Relaxed structures: Hf10Ga6N

Films of Hf10Ga6N were cut with (11-20) or (10-11) faces. Each has the bulk's composition, and bare surfaces. Indices refer to the conventional cell of the ordered crystal (P-31m). The in-plane lattice was held at the bulk's, and all atoms relaxed.

The (11-20) surface of Hf10Ga6N (P-31m), 7.9 Å film, relaxed in r2SCAN:
34
Lattice="5.6617 0 0 0 13.7503 0 0 0 20.6475" pbc="T T F"
Ga 3.921 4.17 6.837
Ga 3.921 9.581 6.837
Hf 4.051 6.875 6.883
Ga 4.574 0 7.45
Hf 1.276 5.311 7.459
Hf 1.276 8.439 7.459
Hf 2.838 2.007 8.292
Hf 5.597 2.575 8.305
Hf 5.597 11.175 8.305
Hf 2.838 11.743 8.292
N 5.639 6.875 8.432
Ga 1.043 0 8.932
Hf 4.374 5.27 9.447
Hf 4.374 8.48 9.447
Ga 1.608 4.126 9.922
Ga 1.608 9.624 9.922
Hf 1.554 6.875 10.163
Hf 4.108 0 10.485
Ga 4.053 2.749 10.726
Ga 4.053 11.001 10.726
Hf 1.288 1.605 11.201
Hf 1.288 12.145 11.201
Ga 4.619 6.875 11.715
N 0.023 0 12.215
Hf 0.064 4.3 12.343
Hf 0.064 9.451 12.343
Hf 2.824 4.868 12.355
Hf 2.824 8.883 12.355
Hf 4.385 1.564 13.188
Ga 1.088 6.875 13.197
Hf 4.385 12.186 13.188
Hf 1.611 0 13.765
Ga 1.74 2.706 13.81
Ga 1.74 11.045 13.81

The (11-20) surface of Hf10Ga6N (P-31m), 7.9 Å film, relaxed in PBEsol:
34
Lattice="5.5907 0 0 0 13.6903 0 0 0 20.6475" pbc="T T F"
Ga 3.857 4.148 6.846
Ga 3.857 9.542 6.846
Hf 3.999 6.845 6.918
Ga 4.52 0 7.436
Hf 1.251 5.291 7.481
Hf 1.251 8.399 7.481
Hf 2.793 1.992 8.298
Hf 5.529 2.572 8.322
Hf 5.529 11.119 8.322
Hf 2.793 11.699 8.298
N 5.58 6.845 8.464
Ga 1.013 0 8.951
Hf 4.329 5.245 9.455
Hf 4.329 8.445 9.455
Ga 1.603 4.11 9.926
Ga 1.603 9.58 9.926
Hf 1.558 6.845 10.164
Hf 4.032 0 10.484
Ga 3.988 2.735 10.721
Ga 3.988 10.955 10.721
Hf 1.262 1.6 11.193
Hf 1.262 12.09 11.193
Ga 4.578 6.845 11.697
N 0.011 0 12.183
Hf 0.062 4.273 12.326
Hf 2.798 4.854 12.35
Hf 2.798 8.837 12.35
Hf 0.062 9.417 12.326
Hf 4.34 1.554 13.167
Ga 1.071 6.845 13.212
Hf 4.34 12.136 13.167
Hf 1.592 0 13.729
Ga 1.734 2.697 13.801
Ga 1.734 10.993 13.801

The (10-11) surface of Hf10Ga6N (P-31m), 8.7 Å film, relaxed in r2SCAN:
34
Lattice="9.7508 0.0119 0 -3.2406 7.2472 0 0 0 21.4388" pbc="T T F"
Hf 3.911 0.916 6.796
Hf 3.131 5.575 7.155
Ga 6.201 5.31 7.255
Ga 0.367 5.405 7.287
Ga 6.472 1.136 7.676
Hf 8.062 3.353 7.742
Hf 1.804 2.878 7.765
Hf 4.832 3.204 8.643
Hf -1.519 7.028 8.602
N 3.283 1.483 8.735
Hf 4.871 6.744 9.091
Ga -0.051 1.75 9.397
Hf 4.78 0.059 9.638
Ga 2.84 4.767 9.773
Hf -0.018 4.483 9.933
Ga 6.905 4.834 9.895
Hf 7.2 2.211 10.689
Hf 2.561 2.154 10.75
Ga -0.384 6.778 11.544
Hf 6.538 7.129 11.506
Ga 3.681 6.845 11.666
Hf 4.981 4.306 11.8
Ga 0.061 2.603 12.042
Hf 1.65 4.868 12.347
N 6.478 2.881 12.704
Hf 4.929 1.161 12.796
Hf -1.711 4.572 12.837
Hf 1.699 1.012 13.697
Hf 7.957 1.486 13.674
Ga 3.289 3.229 13.762
Ga 6.154 6.207 14.152
Ga 0.32 6.301 14.184
Hf 3.39 6.037 14.284
Hf 5.85 3.449 14.643

The (10-11) surface of Hf10Ga6N (P-31m), 8.7 Å film, relaxed in PBEsol:
34
Lattice="9.6814 -0.0001 0 -3.2264 7.2156 0 0 0 21.4388" pbc="T T F"
Hf 3.891 0.909 6.831
Hf 3.115 5.548 7.187
Ga 6.181 5.292 7.258
Ga 0.352 5.381 7.311
Ga 6.439 1.122 7.706
Hf 1.8 2.882 7.793
Hf 8.023 3.32 7.775
Hf -1.502 7.008 8.639
Hf 4.801 3.185 8.659
N 3.256 1.487 8.759
Hf 4.841 6.692 9.112
Ga -0.045 1.743 9.421
Hf 4.746 0.067 9.648
Ga 2.828 4.752 9.79
Hf -0.012 4.468 9.934
Ga 6.86 4.805 9.903
Hf 7.135 2.187 10.676
Hf 2.551 2.144 10.762
Ga -0.4 6.742 11.536
Hf 6.472 7.079 11.505
Ga 3.632 6.795 11.649
Hf 4.94 4.264 11.791
Ga 0.05 2.588 12.017
Hf 1.619 4.855 12.327
N 6.43 2.844 12.68
Hf 4.886 1.146 12.78
Hf -1.719 4.539 12.8
Hf 7.886 1.449 13.646
Hf 1.663 1.011 13.663
Ga 3.247 3.209 13.733
Ga 6.108 6.166 14.128
Ga 0.279 6.255 14.181
Hf 3.345 5.999 14.252
Hf 5.795 3.422 14.608
